Relaxed crystal structures

TiHCl (R-3m), relaxed in r2SCAN+rVV10:
{"group": "R-3m", "cell": {"a": 3.172, "c": 26.861}, "sites": [["Ti", "6c", 0, 0, 0.1181], ["H", "6c", 0, 0, 0.1903], ["Cl", "6c", 0, 0, 0.3916]]}

TiCl3 (R-3), relaxed in r2SCAN+rVV10:
{"group": "R-3", "cell": {"a": 6.102, "c": 17.437}, "sites": [["Ti", "6c", 0, 0, 0.3335], ["Cl", "18f", 0.3517, 0.0006, 0.0794]]}

Ti6HCl12 (R-3), relaxed in r2SCAN+rVV10:
{"group": "R-3", "cell": {"a": 12.333, "c": 8.458}, "sites": [["Ti", "18f", 0.1523, 0.0427, 0.1435], ["H", "3a", 0, 0, 0], ["Cl", "18f", 0.3078, 0.2266, 0.0033], ["Cl", "18f", 0.1261, 0.1762, 0.3218]]}

Na5Ti2Cl12 (P-3), relaxed in r2SCAN+rVV10:
{"group": "P-3", "cell": {"a": 6.752, "c": 11.767}, "sites": [["Ti", "2d", "1/3", "2/3", 0.2549], ["Na", "1a", 0, 0, 0], ["Na", "2d", "1/3", "2/3", 0.5439], ["Na", "2d", "1/3", "2/3", 0.9547], ["Cl", "6g", 0.6302, 0.6841, 0.1291], ["Cl", "6g", 0.0537, 0.6822, 0.365]]}

NaTi6Cl16 (P-3m1), relaxed in r2SCAN+rVV10:
{"group": "P-3m1", "cell": {"a": 7.014, "c": 12.009}, "sites": [["Ti", "6i", 0.4891, 0.5109, 0.2417], ["Cl", "2d", "1/3", "2/3", 0.3754], ["Cl", "2d", "2/3", "1/3", 0.1287], ["Cl", "6i", 0.827, 0.173, 0.3577], ["Cl", "6i", 0.1684, 0.8316, 0.1257], ["Na", "1b", 0, 0, 0.5]]}

NaTi6H2Cl14 (P-3m1), relaxed in r2SCAN+rVV10:
{"group": "P-3m1", "cell": {"a": 6.828, "c": 12.264}, "sites": [["Ti", "6i", 0.4831, 0.5169, 0.241], ["H", "2d", "1/3", "2/3", 0.3103], ["Cl", "2d", "2/3", "1/3", 0.1326], ["Cl", "6i", 0.8289, 0.1711, 0.3567], ["Cl", "6i", 0.1666, 0.8334, 0.1226], ["Na", "1b", 0, 0, 0.5]]}

ScTi6Cl16 (P-3m1), relaxed in r2SCAN+rVV10:
{"group": "P-3m1", "cell": {"a": 6.873, "c": 11.835}, "sites": [["Ti", "6i", 0.4713, 0.5287, 0.2458], ["Cl", "2d", "1/3", "2/3", 0.3938], ["Cl", "2d", "2/3", "1/3", 0.1475], ["Cl", "6i", 0.8316, 0.1684, 0.3707], ["Cl", "6i", 0.1654, 0.8346, 0.1236], ["Sc", "1b", 0, 0, 0.5]]}

YTi6Cl16 (P-3m1), relaxed in r2SCAN+rVV10:
{"group": "P-3m1", "cell": {"a": 6.911, "c": 12.063}, "sites": [["Ti", "6i", 0.4699, 0.5301, 0.2402], ["Cl", "2d", "1/3", "2/3", 0.3874], ["Cl", "2d", "2/3", "1/3", 0.1448], ["Cl", "6i", 0.8281, 0.1719, 0.3643], ["Cl", "6i", 0.1655, 0.8345, 0.1211], ["Y", "1b", 0, 0, 0.5]]}

Ti7Cl16 (Pnnm), relaxed in r2SCAN+rVV10:
{"group": "Pnnm", "cell": {"a": 14.302, "b": 9.924, "c": 6.752}, "sites": [["Ti", "2a", 0, 0, 0], ["Ti", "8h", 0.1347, 0.2582, 0.298], ["Ti", "4g", 0.2362, 0.4711, 0.5], ["Cl", "8h", 0.1313, 0.0005, 0.2521], ["Cl", "8h", 0.1242, 0.4921, 0.2472], ["Cl", "4g", 0.0172, 0.2474, 0], ["Cl", "4g", 0.002, 0.2448, 0.5], ["Cl", "4g", 0.248, 0.2334, 0], ["Cl", "4g", 0.2717, 0.2361, 0.5]]}

YTi6Cl16 (Pnnm), relaxed in r2SCAN+rVV10:
{"group": "Pnnm", "cell": {"a": 14.575, "b": 9.983, "c": 6.856}, "sites": [["Y", "2a", 0, 0, 0], ["Ti", "8h", 0.1392, 0.2691, 0.2893], ["Ti", "4g", 0.2296, 0.4716, 0.5], ["Cl", "8h", 0.1378, 0.0042, 0.2533], ["Cl", "8h", 0.1223, 0.5011, 0.2489], ["Cl", "4g", 0.0185, 0.2604, 0], ["Cl", "4g", 0.0112, 0.2429, 0.5], ["Cl", "4g", 0.2485, 0.2403, 0], ["Cl", "4g", 0.2689, 0.2385, 0.5]]}

YTi6Cl16 (P2/m), relaxed in r2SCAN+rVV10:
{"group": "P2/m", "cell": {"a": 12.623, "b": 7.126, "c": 5.908, "beta": 90.36}, "sites": [["Y", "1a", 0, 0, 0], ["Ti", "4o", 0.2528, 0.2655, 0.0023], ["Ti", "1d", 0.5, 0, 0], ["Ti", "1e", 0.5, 0.5, 0], ["Cl", "2m", 0.1779, 0, 0.2474], ["Cl", "2n", 0.1782, 0.5, 0.2478], ["Cl", "4o", 0.4187, 0.25, 0.2432], ["Cl", "2m", 0.6665, 0, 0.2291], ["Cl", "2n", 0.6622, 0.5, 0.251], ["Cl", "4o", 0.9049, 0.2561, 0.2438]]}
